Relaxed structures: Fe2CoGe

In Fe2CoGe, one Ge atom in 8 was replaced by Ti, Mo or Ru. All runs used one cell of 32 atoms, in which the atoms and the lattice relaxed.

Ti substituting for Ge in Fe2CoGe (F-43m), 1 in 8, spin-polarized, relaxed in r2SCAN (doubtful):
{"group": "F-43m", "cell": {"a": 11.428}, "sites": [["Co", "16e", 0.1252, 0.1252, 0.3748], ["Co", "16e", 0.1257, 0.1257, 0.8743], ["Fe", "4c", 0.25, 0.25, 0.25], ["Fe", "4d", 0.25, 0.25, 0.75], ["Fe", "16e", 0.1247, 0.1247, 0.6247], ["Fe", "16e", 0.1252, 0.1252, 0.1252], ["Fe", "24f", 0, 0, 0.251], ["Ge", "4b", 0, 0, 0.5], ["Ge", "24g", 0.0008, 0.25, 0.75], ["Ti", "4a", 0, 0, 0]]}

Ti substituting for Ge in Fe2CoGe (F-43m), 1 in 8, spin-polarized, relaxed in PBEsol:
{"group": "F-43m", "cell": {"a": 11.284}, "sites": [["Co", "16e", 0.125, 0.125, 0.375], ["Co", "16e", 0.126, 0.126, 0.874], ["Fe", "4c", 0.25, 0.25, 0.25], ["Fe", "4d", 0.25, 0.25, 0.75], ["Fe", "16e", 0.1249, 0.1249, 0.1249], ["Fe", "16e", 0.1249, 0.1249, 0.6249], ["Fe", "24f", 0, 0, 0.2502], ["Ge", "4b", 0, 0, 0.5], ["Ge", "24g", 0.0002, 0.25, 0.75], ["Ti", "4a", 0, 0, 0]]}

Mo substituting for Ge in Fe2CoGe (F-43m), 1 in 8, spin-polarized, relaxed in r2SCAN:
{"group": "F-43m", "cell": {"a": 11.423}, "sites": [["Co", "16e", 0.1254, 0.1254, 0.3746], ["Co", "16e", 0.1261, 0.1261, 0.8739], ["Fe", "4c", 0.25, 0.25, 0.25], ["Fe", "4d", 0.25, 0.25, 0.75], ["Fe", "16e", 0.1243, 0.1243, 0.1243], ["Fe", "16e", 0.1248, 0.1248, 0.6248], ["Fe", "24f", 0, 0, 0.2515], ["Ge", "4b", 0, 0, 0.5], ["Ge", "24g", 0.0004, 0.25, 0.75], ["Mo", "4a", 0, 0, 0]]}

Mo substituting for Ge in Fe2CoGe (F-43m), 1 in 8, spin-polarized, relaxed in PBEsol:
{"group": "F-43m", "cell": {"a": 11.304}, "sites": [["Co", "16e", 0.1254, 0.1254, 0.3746], ["Co", "16e", 0.1265, 0.1265, 0.8735], ["Fe", "4c", 0.25, 0.25, 0.25], ["Fe", "4d", 0.25, 0.25, 0.75], ["Fe", "16e", 0.1245, 0.1245, 0.1245], ["Fe", "16e", 0.1251, 0.1251, 0.6251], ["Fe", "24f", 0, 0, 0.2507], ["Ge", "4b", 0, 0, 0.5], ["Ge", "24g", 0.0002, 0.25, 0.75], ["Mo", "4a", 0, 0, 0]]}

Ru substituting for Ge in Fe2CoGe (F-43m), 1 in 8, spin-polarized, relaxed in r2SCAN:
{"group": "F-43m", "cell": {"a": 11.425}, "sites": [["Co", "16e", 0.1255, 0.1255, 0.3745], ["Co", "16e", 0.1263, 0.1263, 0.8737], ["Fe", "4c", 0.25, 0.25, 0.25], ["Fe", "4d", 0.25, 0.25, 0.75], ["Fe", "16e", 0.1245, 0.1245, 0.1245], ["Fe", "16e", 0.1246, 0.1246, 0.6246], ["Fe", "24f", 0, 0, 0.2505], ["Ge", "4b", 0, 0, 0.5], ["Ge", "24g", 0.0007, 0.25, 0.75], ["Ru", "4a", 0, 0, 0]]}

Ru substituting for Ge in Fe2CoGe (F-43m), 1 in 8, spin-polarized, relaxed in PBEsol:
{"group": "F-43m", "cell": {"a": 11.291}, "sites": [["Co", "16e", 0.1251, 0.1251, 0.3749], ["Co", "16e", 0.1272, 0.1272, 0.8728], ["Fe", "4c", 0.25, 0.25, 0.25], ["Fe", "4d", 0.25, 0.25, 0.75], ["Fe", "16e", 0.1248, 0.1248, 0.6248], ["Fe", "16e", 0.1248, 0.1248, 0.1248], ["Fe", "24f", 0, 0, 0.2485], ["Ge", "4b", 0, 0, 0.5], ["Ge", "24g", 0.0001, 0.25, 0.75], ["Ru", "4a", 0, 0, 0]]}
